Relaxed structures from a DFT study of CH3CH2OH adsorbed on Ru(0001) precovered with 1.9 (Cp) per nm²

They can include metastable forms and reference structures, such as a clean host or a free molecule. Learned potentials proposed many of the starting structures, and made any amorphous part.

A slab (C17H21ORu100), relaxed in rev-vdW-DF2 with the first 50 atoms held:
139
Lattice="13.5531 0 0 -6.7765 11.7373 0 0 0 25" pbc="T T F"
Ru 0 1.565 6
Ru 2.711 1.565 6
Ru 5.421 1.565 6
Ru 8.132 1.565 6
Ru 10.842 1.565 6
Ru -1.355 3.912 6
Ru 1.355 3.912 6
Ru 4.066 3.912 6
Ru 6.777 3.912 6
Ru 9.487 3.912 6
Ru -2.711 6.26 6
Ru 0 6.26 6
Ru 2.711 6.26 6
Ru 5.421 6.26 6
Ru 8.132 6.26 6
Ru -4.066 8.607 6
Ru -1.355 8.607 6
Ru 1.355 8.607 6
Ru 4.066 8.607 6
Ru 6.776 8.607 6
Ru -5.421 10.955 6
Ru -2.711 10.955 6
Ru 0 10.955 6
Ru 2.711 10.955 6
Ru 5.421 10.955 6
Ru 1.355 0.782 8.138
Ru 4.066 0.782 8.138
Ru 6.777 0.782 8.138
Ru 9.487 0.782 8.138
Ru 12.198 0.782 8.138
Ru 0 3.13 8.138
Ru 2.711 3.13 8.138
Ru 5.421 3.13 8.138
Ru 8.132 3.13 8.138
Ru 10.843 3.13 8.138
Ru -1.355 5.477 8.138
Ru 1.355 5.477 8.138
Ru 4.066 5.477 8.138
Ru 6.777 5.477 8.138
Ru 9.487 5.477 8.138
Ru -2.711 7.825 8.138
Ru 0 7.825 8.138
Ru 2.711 7.825 8.138
Ru 5.421 7.825 8.138
Ru 8.132 7.825 8.138
Ru -4.066 10.172 8.138
Ru -1.355 10.172 8.138
Ru 1.355 10.172 8.138
Ru 4.066 10.172 8.138
Ru 6.777 10.172 8.138
Ru -0.003 1.569 10.283
Ru 2.715 1.568 10.261
Ru 5.413 1.562 10.281
Ru 8.13 1.569 10.276
Ru 10.834 1.564 10.283
Ru -1.364 3.92 10.29
Ru 1.349 3.919 10.252
Ru 4.057 3.908 10.28
Ru 6.779 3.915 10.283
Ru 9.481 3.909 10.256
Ru -2.717 6.263 10.262
Ru 0.003 6.265 10.273
Ru 2.711 6.256 10.277
Ru 5.422 6.257 10.29
Ru 8.131 6.256 10.262
Ru -4.06 8.599 10.287
Ru -1.349 8.612 10.259
Ru 1.365 8.606 10.283
Ru 4.068 8.601 10.275
Ru 6.772 8.604 10.289
Ru -5.419 10.957 10.282
Ru -2.704 10.952 10.257
Ru -0.003 10.957 10.266
Ru 2.712 10.959 10.262
Ru 5.413 10.952 10.26
Ru 1.347 0.765 12.349
Ru 6.76 0.806 12.32
Ru 12.204 0.803 12.317
Ru -0.026 3.141 12.328
Ru 5.465 3.146 12.326
Ru 8.107 3.142 12.334
Ru 10.838 3.108 12.323
Ru 1.382 5.498 12.328
Ru 4.057 5.479 12.33
Ru 6.772 5.453 12.331
Ru 0.021 7.833 12.329
Ru 2.702 7.769 12.334
Ru 8.111 7.849 12.319
Ru -4.055 10.146 12.322
Ru -1.354 10.182 12.321
Ru 6.795 10.163 12.321
Ru 4.077 0.772 12.433
Ru 9.483 0.792 12.434
Ru 2.716 3.147 12.391
Ru -1.341 5.464 12.353
Ru 9.477 5.469 12.444
Ru -2.715 7.84 12.385
Ru 5.434 7.802 12.383
Ru 1.332 10.177 12.35
Ru 4.081 10.185 12.371
C -1.643 6.897 14.449
C 2.856 9.726 14.448
C 8.705 0.14 14.538
C 3.091 0.379 14.53
C 1.685 0.806 14.481
C 1.698 2.262 14.459
C 3.062 2.736 14.516
C 10.435 5.075 14.535
C -1.694 5.445 14.483
C -2.989 7.432 14.508
H 6.566 8.345 14.53
C 1.591 10.447 14.479
C 3.949 10.666 14.51
C 10.131 0.279 14.557
C 3.931 1.541 14.552
C 9.648 6.274 14.555
H -0.756 7.465 14.748
O 5.67 7.972 14.728
H 2.955 8.675 14.736
H 0.836 2.864 14.763
H 8.014 0.896 14.912
H 10.087 4.117 14.924
H -3.379 11.138 14.902
H 0.891 0.241 14.975
H 10.653 1.137 14.984
H 4.932 1.559 14.984
H 3.34 3.675 14.995
H -0.921 4.852 14.977
H 6.308 5.991 14.973
H 8.654 6.329 14.997
H -3.22 8.373 15.011
H 0.708 10.044 14.981
H 4.903 10.422 14.976
H 3.812 6.121 15.112
C 5.81 6.79 15.56
C 4.434 6.348 15.996
H 6.445 7.051 16.425
H 4.51 5.439 16.612
H 3.933 7.13 16.585

A slab (C17H21ORu100), relaxed in rev-vdW-DF2 with the first 50 atoms held:
139
Lattice="13.5531 0 0 -6.7765 11.7373 0 0 0 25" pbc="T T F"
Ru 0 1.565 6
Ru 2.711 1.565 6
Ru 5.421 1.565 6
Ru 8.132 1.565 6
Ru 10.842 1.565 6
Ru -1.355 3.912 6
Ru 1.355 3.912 6
Ru 4.066 3.912 6
Ru 6.777 3.912 6
Ru 9.487 3.912 6
Ru -2.711 6.26 6
Ru 0 6.26 6
Ru 2.711 6.26 6
Ru 5.421 6.26 6
Ru 8.132 6.26 6
Ru -4.066 8.607 6
Ru -1.355 8.607 6
Ru 1.355 8.607 6
Ru 4.066 8.607 6
Ru 6.776 8.607 6
Ru -5.421 10.955 6
Ru -2.711 10.955 6
Ru 0 10.955 6
Ru 2.711 10.955 6
Ru 5.421 10.955 6
Ru 1.355 0.782 8.138
Ru 4.066 0.782 8.138
Ru 6.777 0.782 8.138
Ru 9.487 0.782 8.138
Ru 12.198 0.782 8.138
Ru 0 3.13 8.138
Ru 2.711 3.13 8.138
Ru 5.421 3.13 8.138
Ru 8.132 3.13 8.138
Ru 10.843 3.13 8.138
Ru -1.355 5.477 8.138
Ru 1.355 5.477 8.138
Ru 4.066 5.477 8.138
Ru 6.777 5.477 8.138
Ru 9.487 5.477 8.138
Ru -2.711 7.825 8.138
Ru 0 7.825 8.138
Ru 2.711 7.825 8.138
Ru 5.421 7.825 8.138
Ru 8.132 7.825 8.138
Ru -4.066 10.172 8.138
Ru -1.355 10.172 8.138
Ru 1.355 10.172 8.138
Ru 4.066 10.172 8.138
Ru 6.777 10.172 8.138
Ru 6.774 3.913 10.245
Ru 0.008 1.562 10.272
Ru 2.713 1.57 10.27
Ru 5.424 1.567 10.292
Ru 8.14 1.566 10.263
Ru 10.848 1.57 10.294
Ru -1.351 3.916 10.276
Ru 1.358 3.914 10.257
Ru 4.06 3.92 10.287
Ru 9.494 3.917 10.255
Ru -2.709 6.258 10.283
Ru 0.004 6.261 10.284
Ru 2.707 6.259 10.283
Ru 5.421 6.263 10.294
Ru 8.132 6.256 10.284
Ru -4.065 8.613 10.273
Ru -1.357 8.609 10.264
Ru 1.353 8.608 10.268
Ru 4.071 8.609 10.257
Ru 6.772 8.604 10.268
Ru -0.004 10.95 10.262
Ru -5.424 10.959 10.266
Ru -2.704 10.952 10.271
Ru 2.716 10.959 10.277
Ru 5.425 10.953 10.267
Ru 4.059 0.832 12.318
Ru 9.536 0.792 12.336
Ru 12.165 0.793 12.322
Ru 2.702 3.146 12.332
Ru 5.386 3.124 12.328
Ru 8.146 3.141 12.339
Ru 10.875 3.117 12.331
Ru 0.001 3.151 12.335
Ru -1.324 5.488 12.337
Ru 1.334 5.468 12.334
Ru -2.688 7.821 12.323
Ru -0.011 7.782 12.33
Ru 2.72 7.827 12.315
Ru 8.124 7.817 12.311
Ru 5.377 7.854 12.323
Ru 1.385 10.152 12.339
Ru 4.083 10.154 12.326
Ru 1.349 0.799 12.395
Ru 6.768 0.784 12.357
Ru 4.042 5.5 12.38
Ru 6.774 5.494 12.396
Ru 9.514 5.498 12.419
Ru -4.07 10.157 12.351
Ru -1.342 10.173 12.43
Ru 6.762 10.161 12.434
C 1.138 11.651 14.424
C 0.891 0.437 14.525
C 6.543 0.375 14.492
C 8.197 3.596 14.453
C 6.985 4.424 14.46
C 9.333 4.532 14.493
C 7.357 5.816 14.503
C 8.836 5.88 14.519
C -0.226 9.754 14.529
C 7.62 9.819 14.527
C -4.519 10.234 14.47
C 1.166 10.2 14.479
C -1.085 10.903 14.546
C -4.527 11.698 14.466
H 3.218 4.617 14.571
C 6.792 10.989 14.553
H 8.782 0.528 14.694
O 3.878 5.333 14.743
H 3.101 0.572 14.779
H 6.013 4.066 14.81
H 10.317 4.243 14.867
H 2.465 6.868 14.918
H -0.519 8.762 14.878
H 7.309 8.853 14.929
H 1.985 9.641 14.934
H 6.259 1.305 14.989
H 0.609 1.389 14.975
H 8.235 2.662 15.02
H 6.729 6.576 14.966
H 9.387 6.711 14.963
H -3.752 9.665 15.004
H -2.06 10.9 15.028
H 5.782 11.013 14.964
H 4.753 7.846 15.13
C 3.237 6.37 15.539
C 4.284 7.354 16.001
H 2.737 5.883 16.392
H 5.059 6.859 16.604
H 3.814 8.138 16.614

A slab (C17H21ORu100), relaxed in rev-vdW-DF2 with the first 50 atoms held:
139
Lattice="13.5531 0 0 -6.7765 11.7373 0 0 0 25" pbc="T T F"
Ru 0 1.565 6
Ru 2.711 1.565 6
Ru 5.421 1.565 6
Ru 8.132 1.565 6
Ru 10.842 1.565 6
Ru -1.355 3.912 6
Ru 1.355 3.912 6
Ru 4.066 3.912 6
Ru 6.777 3.912 6
Ru 9.487 3.912 6
Ru -2.711 6.26 6
Ru 0 6.26 6
Ru 2.711 6.26 6
Ru 5.421 6.26 6
Ru 8.132 6.26 6
Ru -4.066 8.607 6
Ru -1.355 8.607 6
Ru 1.355 8.607 6
Ru 4.066 8.607 6
Ru 6.776 8.607 6
Ru -5.421 10.955 6
Ru -2.711 10.955 6
Ru 0 10.955 6
Ru 2.711 10.955 6
Ru 5.421 10.955 6
Ru 1.355 0.782 8.138
Ru 4.066 0.782 8.138
Ru 6.777 0.782 8.138
Ru 9.487 0.782 8.138
Ru 12.198 0.782 8.138
Ru 0 3.13 8.138
Ru 2.711 3.13 8.138
Ru 5.421 3.13 8.138
Ru 8.132 3.13 8.138
Ru 10.843 3.13 8.138
Ru -1.355 5.477 8.138
Ru 1.355 5.477 8.138
Ru 4.066 5.477 8.138
Ru 6.777 5.477 8.138
Ru 9.487 5.477 8.138
Ru -2.711 7.825 8.138
Ru 0 7.825 8.138
Ru 2.711 7.825 8.138
Ru 5.421 7.825 8.138
Ru 8.132 7.825 8.138
Ru -4.066 10.172 8.138
Ru -1.355 10.172 8.138
Ru 1.355 10.172 8.138
Ru 4.066 10.172 8.138
Ru 6.777 10.172 8.138
Ru -1.351 3.91 10.249
Ru -0.001 1.554 10.268
Ru 2.713 1.565 10.287
Ru 5.422 1.559 10.282
Ru 8.131 1.568 10.275
Ru 10.837 1.569 10.281
Ru 1.364 3.916 10.269
Ru 4.068 3.913 10.269
Ru 6.775 3.915 10.263
Ru 9.485 3.917 10.269
Ru -2.714 6.259 10.262
Ru -0.004 6.271 10.268
Ru 2.716 6.263 10.257
Ru 5.42 6.25 10.271
Ru 8.133 6.26 10.284
Ru -4.069 8.609 10.275
Ru -1.356 8.61 10.28
Ru 1.346 8.613 10.28
Ru 4.057 8.603 10.266
Ru 6.776 8.607 10.288
Ru -5.422 10.955 10.264
Ru -2.714 10.961 10.271
Ru 0.001 10.96 10.283
Ru 2.702 10.956 10.282
Ru 5.414 10.953 10.256
Ru 4.099 0.795 12.337
Ru 6.767 0.799 12.339
Ru 9.473 0.777 12.322
Ru 0.021 3.127 12.308
Ru 2.74 3.111 12.316
Ru 5.444 3.116 12.335
Ru 8.098 3.125 12.327
Ru 1.364 5.462 12.345
Ru 6.769 5.474 12.327
Ru 5.452 7.806 12.312
Ru 8.116 7.812 12.326
Ru -2.707 7.856 12.33
Ru -0.045 7.863 12.329
Ru -4.036 10.161 12.327
Ru -1.373 10.174 12.332
Ru 4.059 10.175 12.319
Ru 1.386 0.789 12.428
Ru 12.199 0.768 12.36
Ru 10.83 3.129 12.374
Ru -1.366 5.488 12.351
Ru 4.075 5.469 12.434
Ru 9.459 5.493 12.434
Ru 2.73 7.832 12.357
Ru 6.779 10.148 12.391
Ru 1.347 10.207 12.388
C -1.79 4.019 14.434
C 1.677 6.906 14.42
C 12.728 0.657 14.467
C 0.596 1.064 14.517
C 10.415 3.497 14.493
C 9.508 4.661 14.536
C 3.216 5.137 14.539
C -1.825 5.477 14.467
C 1.776 5.455 14.469
C -3.249 5.854 14.521
C 3.956 6.364 14.548
C 3.002 7.488 14.488
H 0.097 9.833 14.514
C 7.31 10.443 14.503
C 5.952 10.929 14.462
C -5.359 11.624 14.521
H 0.779 7.457 14.716
O 1.032 10.082 14.73
H -0.915 3.447 14.751
H 5.095 10.34 14.8
H 9.752 0.142 14.944
H 0.928 2.015 14.939
H 3.596 4.197 14.94
H 8.5 4.606 14.949
H -3.587 6.815 14.913
H -4.346 11.594 14.925
H 7.266 0.349 15.012
H 11.971 1.201 15.039
H 10.164 2.551 14.973
H 1.034 4.848 14.993
H -1.067 6.054 15.001
H 4.963 6.464 14.953
H 3.182 8.447 14.977
H 7.591 9.491 14.955
C 1.007 11.273 15.559
C 2.43 11.659 15.881
H 2.955 10.847 16.407
H 9.221 0.818 16.518
H 0.432 11.04 16.471

A slab (C17H21ORu100), relaxed in rev-vdW-DF2 with the first 50 atoms held:
139
Lattice="13.5531 0 0 -6.7765 11.7373 0 0 0 25" pbc="T T F"
Ru 0 1.565 6
Ru 2.711 1.565 6
Ru 5.421 1.565 6
Ru 8.132 1.565 6
Ru 10.842 1.565 6
Ru -1.355 3.912 6
Ru 1.355 3.912 6
Ru 4.066 3.912 6
Ru 6.777 3.912 6
Ru 9.487 3.912 6
Ru -2.711 6.26 6
Ru 0 6.26 6
Ru 2.711 6.26 6
Ru 5.421 6.26 6
Ru 8.132 6.26 6
Ru -4.066 8.607 6
Ru -1.355 8.607 6
Ru 1.355 8.607 6
Ru 4.066 8.607 6
Ru 6.776 8.607 6
Ru -5.421 10.955 6
Ru -2.711 10.955 6
Ru 0 10.955 6
Ru 2.711 10.955 6
Ru 5.421 10.955 6
Ru 1.355 0.782 8.138
Ru 4.066 0.782 8.138
Ru 6.777 0.782 8.138
Ru 9.487 0.782 8.138
Ru 12.198 0.782 8.138
Ru 0 3.13 8.138
Ru 2.711 3.13 8.138
Ru 5.421 3.13 8.138
Ru 8.132 3.13 8.138
Ru 10.843 3.13 8.138
Ru -1.355 5.477 8.138
Ru 1.355 5.477 8.138
Ru 4.066 5.477 8.138
Ru 6.777 5.477 8.138
Ru 9.487 5.477 8.138
Ru -2.711 7.825 8.138
Ru 0 7.825 8.138
Ru 2.711 7.825 8.138
Ru 5.421 7.825 8.138
Ru 8.132 7.825 8.138
Ru -4.066 10.172 8.138
Ru -1.355 10.172 8.138
Ru 1.355 10.172 8.138
Ru 4.066 10.172 8.138
Ru 6.777 10.172 8.138
Ru -1.352 3.91 10.25
Ru -0.001 1.555 10.268
Ru 2.712 1.565 10.288
Ru 5.422 1.558 10.282
Ru 8.13 1.568 10.275
Ru 10.837 1.569 10.281
Ru 1.363 3.916 10.269
Ru 4.068 3.912 10.27
Ru 6.775 3.914 10.263
Ru 9.485 3.916 10.27
Ru 5.42 6.25 10.271
Ru -2.714 6.259 10.261
Ru -0.004 6.271 10.266
Ru 2.715 6.262 10.257
Ru 8.133 6.26 10.285
Ru -4.069 8.609 10.274
Ru -1.356 8.609 10.28
Ru 1.346 8.613 10.28
Ru 4.057 8.602 10.266
Ru 6.776 8.606 10.288
Ru -5.422 10.954 10.265
Ru -2.714 10.961 10.271
Ru 0.001 10.959 10.283
Ru 2.702 10.956 10.282
Ru 5.415 10.953 10.256
Ru 4.099 0.794 12.337
Ru 6.767 0.797 12.339
Ru 9.473 0.775 12.322
Ru 0.019 3.127 12.308
Ru 2.74 3.11 12.316
Ru 5.443 3.115 12.335
Ru 8.098 3.124 12.327
Ru -1.367 5.488 12.347
Ru 1.363 5.461 12.346
Ru 6.769 5.473 12.327
Ru 5.452 7.804 12.313
Ru 8.115 7.811 12.326
Ru -2.706 7.855 12.33
Ru -0.047 7.86 12.329
Ru -4.037 10.16 12.327
Ru -1.374 10.173 12.332
Ru 4.059 10.175 12.319
Ru 1.385 0.787 12.428
Ru 12.199 0.765 12.358
Ru 10.831 3.125 12.382
Ru 4.074 5.468 12.433
Ru 9.458 5.49 12.433
Ru 2.73 7.83 12.355
Ru 6.779 10.145 12.394
Ru 1.347 10.204 12.388
C -1.822 3.967 14.44
C 1.664 6.884 14.42
C 12.719 0.626 14.465
C 0.579 1.058 14.515
C 10.372 3.483 14.501
C 9.493 4.67 14.537
C 3.225 5.135 14.54
C -1.818 5.429 14.461
C 1.781 5.436 14.472
C -3.232 5.841 14.516
C 3.949 6.372 14.547
C 2.982 7.484 14.486
H 0.091 9.827 14.513
C 7.336 10.438 14.506
C 5.97 10.896 14.466
C -5.353 11.634 14.521
H 0.759 7.426 14.715
O 1.029 10.071 14.725
H -0.961 3.377 14.765
H 5.125 10.293 14.809
H 0.894 2.016 14.933
H 3.617 4.201 14.944
H 4.956 6.485 14.949
H -3.545 6.813 14.903
H -4.341 11.624 14.928
H 9.77 0.101 14.959
H 7.288 0.344 15.013
H 11.953 1.156 15.039
H 10.092 2.54 14.97
H 8.486 4.642 14.953
H 1.045 4.817 14.99
H -1.05 5.985 15.005
H 3.149 8.444 14.976
H 7.638 9.489 14.951
C 1.014 11.259 15.56
C 2.44 11.623 15.891
H 2.95 10.802 16.417
H 9.241 0.78 16.532
H 0.431 11.03 16.468
